Relaxed crystal structures

(C2SF7)(AsF6) (P21/c), relaxed in HSE06+D3:
{"group": "P2_1/c", "cell": {"a": 8.517, "b": 10.535, "c": 10.678, "beta": 94.08}, "sites": [["C", "4e", 0.2393, 0.0036, 0.381], ["C", "4e", 0.2559, 0.6413, 0.9098], ["As", "4e", 0.2448, 0.0938, 0.8296], ["S", "4e", 0.1911, 0.0418, 0.2028], ["F", "4e", 0.0734, 0.0265, 0.7538], ["F", "4e", 0.1411, 0.1097, 0.9636], ["F", "4e", 0.1247, 0.0534, 0.4401], ["F", "4e", 0.1704, 0.2559, 0.2821], ["F", "4e", 0.1238, 0.7014, 0.8768], ["F", "4e", 0.2004, 0.5937, 0.6504], ["F", "4e", 0.3067, 0.5539, 0.3779], ["F", "4e", 0.334, 0.0811, 0.6915], ["F", "4e", 0.2877, 0.6535, 0.032], ["F", "4e", 0.3584, 0.0827, 0.1776], ["F", "4e", 0.3731, 0.0608, 0.4119], ["F", "4e", 0.3723, 0.6882, 0.8497], ["F", "4e", 0.4068, 0.1648, 0.9032]]}

RbCOF3 (P21/c), relaxed in HSE06+D3:
{"group": "P2_1/c", "cell": {"a": 5.777, "b": 7.326, "c": 8.776, "beta": 91.1}, "sites": [["Rb", "4e", 0.2218, 0.1576, 0.1732], ["C", "4e", 0.2436, 0.6972, 0.0765], ["O", "4e", 0.069, 0.7095, 0.5891], ["F", "4e", 0.2643, 0.5985, 0.9429], ["F", "4e", 0.2813, 0.5646, 0.1893], ["F", "4e", 0.4555, 0.7056, 0.583]]}

CClF3 (Cmc21), relaxed in HSE06+D3:
{"group": "Cmc2_1", "cell": {"a": 7.413, "b": 9.802, "c": 4.855}, "sites": [["C", "4a", 0, 0.1886, 0], ["Cl", "4a", 0, 0.3615, 0.0917], ["F", "4a", 0, 0.1755, 0.7294], ["F", "8b", 0.1446, 0.1274, 0.0997]]}

KCOF3 (P21/c), relaxed in HSE06+D3:
{"group": "P2_1/c", "cell": {"a": 5.572, "b": 7.067, "c": 8.409, "beta": 91.3}, "sites": [["K", "4e", 0.2203, 0.1566, 0.1716], ["C", "4e", 0.2423, 0.6968, 0.0779], ["O", "4e", 0.0618, 0.7056, 0.5918], ["F", "4e", 0.2828, 0.5604, 0.1959], ["F", "4e", 0.2601, 0.5938, 0.9389], ["F", "4e", 0.4622, 0.7028, 0.5828]]}

CsCOF3 (P21/c), relaxed in HSE06+D3:
{"group": "P2_1/c", "cell": {"a": 6.027, "b": 7.686, "c": 9.321, "beta": 91.03}, "sites": [["Cs", "4e", 0.2211, 0.1599, 0.176], ["C", "4e", 0.2455, 0.6998, 0.0726], ["O", "4e", 0.0778, 0.7119, 0.5859], ["F", "4e", 0.265, 0.6076, 0.9456], ["F", "4e", 0.2822, 0.5715, 0.1773], ["F", "4e", 0.4481, 0.7074, 0.5792]]}

CCl2F2 (Fdd2), relaxed in HSE06+D3:
{"group": "Fdd2", "cell": {"a": 10.451, "b": 15.288, "c": 5.152}, "sites": [["C", "8a", 0, 0, 0], ["Cl", "16b", 0.121, 0.215, 0.441], ["F", "16b", 0.038, 0.0651, 0.8483]]}

CIF3 (Cmce), relaxed in HSE06+D3:
{"group": "Cmce", "cell": {"a": 7.265, "b": 5.797, "c": 19.949}, "sites": [["C", "8f", 0, 0.1549, 0.0972], ["I", "8f", 0, 0.1325, 0.6857], ["F", "8f", 0, 0.0659, 0.8862], ["F", "16g", 0.1475, 0.1973, 0.0606]]}

Sr3La(CN2)2F5 (Cm), relaxed in HSE06+D3:
{"group": "Cm", "cell": {"a": 6.514, "b": 11.465, "c": 6.495, "beta": 119.78}, "sites": [["Sr", "2a", 0, 0, 0], ["Sr", "4b", 0.1728, 0.3418, 0.3323], ["La", "2a", 0.3324, 0, 0.6663], ["C", "4b", 0.1876, 0.2486, 0.8249], ["N", "4b", 0.1157, 0.3369, 0.7039], ["N", "4b", 0.2612, 0.1599, 0.9432], ["F", "2a", 0.4125, 0, 0.338], ["F", "2a", 0.6597, 0, 0.0693], ["F", "2a", 0.9245, 0, 0.5893], ["F", "4b", 0.0618, 0.1391, 0.3374]]}

Ho2CF2 (P-3m1), relaxed in HSE06+D3:
{"group": "P-3m1", "cell": {"a": 3.603, "c": 6.213}, "sites": [["Ho", "2d", "1/3", "2/3", 0.2137], ["C", "1a", 0, 0, 0], ["F", "2d", "1/3", "2/3", 0.6125]]}

Pr2CF2 (P-3m1), relaxed in HSE06+D3:
{"group": "P-3m1", "cell": {"a": 3.844, "c": 6.597}, "sites": [["Pr", "2d", "1/3", "2/3", 0.2181], ["C", "1a", 0, 0, 0], ["F", "2d", "1/3", "2/3", 0.6096]]}

Ba3Sc(CO3)F7 (Pnma), no spin, relaxed in HSE06+D3:
{"group": "Pmcn", "cell": {"a": 11.428, "b": 13.355, "c": 5.927}, "sites": [["Ba", "4c", 0.25, 0.3445, 0.2592], ["Ba", "8d", 0.4732, 0.6297, 0.2443], ["Sc", "4c", 0.25, 0.9805, 0.2609], ["C", "4c", 0.25, 0.7859, 0.2888], ["O", "4c", 0.25, 0.6918, 0.29], ["O", "8d", 0.3459, 0.8371, 0.2875], ["F", "4c", 0.25, 0.1354, 0.2503], ["F", "8d", 0.4109, 0.249, 0.0034], ["F", "8d", 0.3717, 0.4922, 0.5155], ["F", "8d", 0.3709, 0.4839, 1.0066]]}
